Relaxed structures: AlW3

In AlW3, every W atom was replaced by Nb, Mo or Ta. Each began in the structure of AlW3, and the atoms and the lattice relaxed within its symmetry.

AlW3 (Immm), relaxed in LDA (VASP):
{"group": "Immm", "cell": {"a": 3.149, "b": 4.385, "c": 8.736}, "sites": [["Al", "2a", 0, 0, 0], ["W", "2c", 0, 0, 0.5], ["W", "4j", 0, 0.5, 0.2409]]}

AlW3 (Immm), relaxed in MS1 (VASP):
{"group": "Immm", "cell": {"a": 3.171, "b": 4.415, "c": 8.796}, "sites": [["Al", "2a", 0, 0, 0], ["W", "2c", 0, 0, 0.5], ["W", "4j", 0, 0.5, 0.2412]]}

AlNb3 (Immm), relaxed in PBEsol (GPAW):
{"group": "Immm", "cell": {"a": 3.484, "b": 4.498, "c": 8.761}, "sites": [["Al", "2a", 0, 0, 0], ["Nb", "2c", 0, 0, 0.5], ["Nb", "4j", 0, 0.5, 0.2403]]}

AlNb3 (Immm), relaxed in MS1 (VASP):
{"group": "Immm", "cell": {"a": 3.509, "b": 4.536, "c": 8.792}, "sites": [["Al", "2a", 0, 0, 0], ["Nb", "2c", 0, 0, 0.5], ["Nb", "4j", 0, 0.5, 0.2405]]}

AlMo3 (Immm), relaxed in LDA (VASP):
{"group": "Immm", "cell": {"a": 3.133, "b": 4.351, "c": 8.72}, "sites": [["Al", "2a", 0, 0, 0], ["Mo", "2c", 0, 0, 0.5], ["Mo", "4j", 0, 0.5, 0.239]]}

AlMo3 (Immm), relaxed in MS1 (VASP):
{"group": "Immm", "cell": {"a": 3.172, "b": 4.401, "c": 8.788}, "sites": [["Al", "2a", 0, 0, 0], ["Mo", "2c", 0, 0, 0.5], ["Mo", "4j", 0, 0.5, 0.2392]]}

AlTa3 (Immm), relaxed in r2SCAN (VASP):
{"group": "Immm", "cell": {"a": 3.57, "b": 4.489, "c": 8.796}, "sites": [["Al", "2a", 0, 0, 0], ["Ta", "2c", 0, 0, 0.5], ["Ta", "4j", 0, 0.5, 0.2452]]}

AlTa3 (Immm), relaxed in PBEsol (GPAW):
{"group": "Immm", "cell": {"a": 3.535, "b": 4.471, "c": 8.758}, "sites": [["Al", "2a", 0, 0, 0], ["Ta", "2c", 0, 0, 0.5], ["Ta", "4j", 0, 0.5, 0.2447]]}

AlTa3 (Immm), relaxed in MS1 (VASP):
{"group": "Immm", "cell": {"a": 3.529, "b": 4.481, "c": 8.741}, "sites": [["Al", "2a", 0, 0, 0], ["Ta", "2c", 0, 0, 0.5], ["Ta", "4j", 0, 0.5, 0.2437]]}

AlNb3 (Immm), held on the lattice of AlW3, relaxed in r2SCAN (VASP):
{"group": "Immm", "cell": {"a": 3.199, "b": 4.433, "c": 8.795}, "sites": [["Al", "2a", 0, 0, 0], ["Nb", "2c", 0, 0, 0.5], ["Nb", "4j", 0, 0.5, 0.241]]}

AlNb3 (Immm), held on the lattice of AlW3, relaxed in PBEsol (GPAW):
{"group": "Immm", "cell": {"a": 3.174, "b": 4.412, "c": 8.787}, "sites": [["Al", "2a", 0, 0, 0], ["Nb", "2c", 0, 0, 0.5], ["Nb", "4j", 0, 0.5, 0.2401]]}

AlNb3 (Immm), held on the lattice of AlW3, relaxed in MS1 (VASP):
{"group": "Immm", "cell": {"a": 3.171, "b": 4.415, "c": 8.795}, "sites": [["Al", "2a", 0, 0, 0], ["Nb", "2c", 0, 0, 0.5], ["Nb", "4j", 0, 0.5, 0.2406]]}
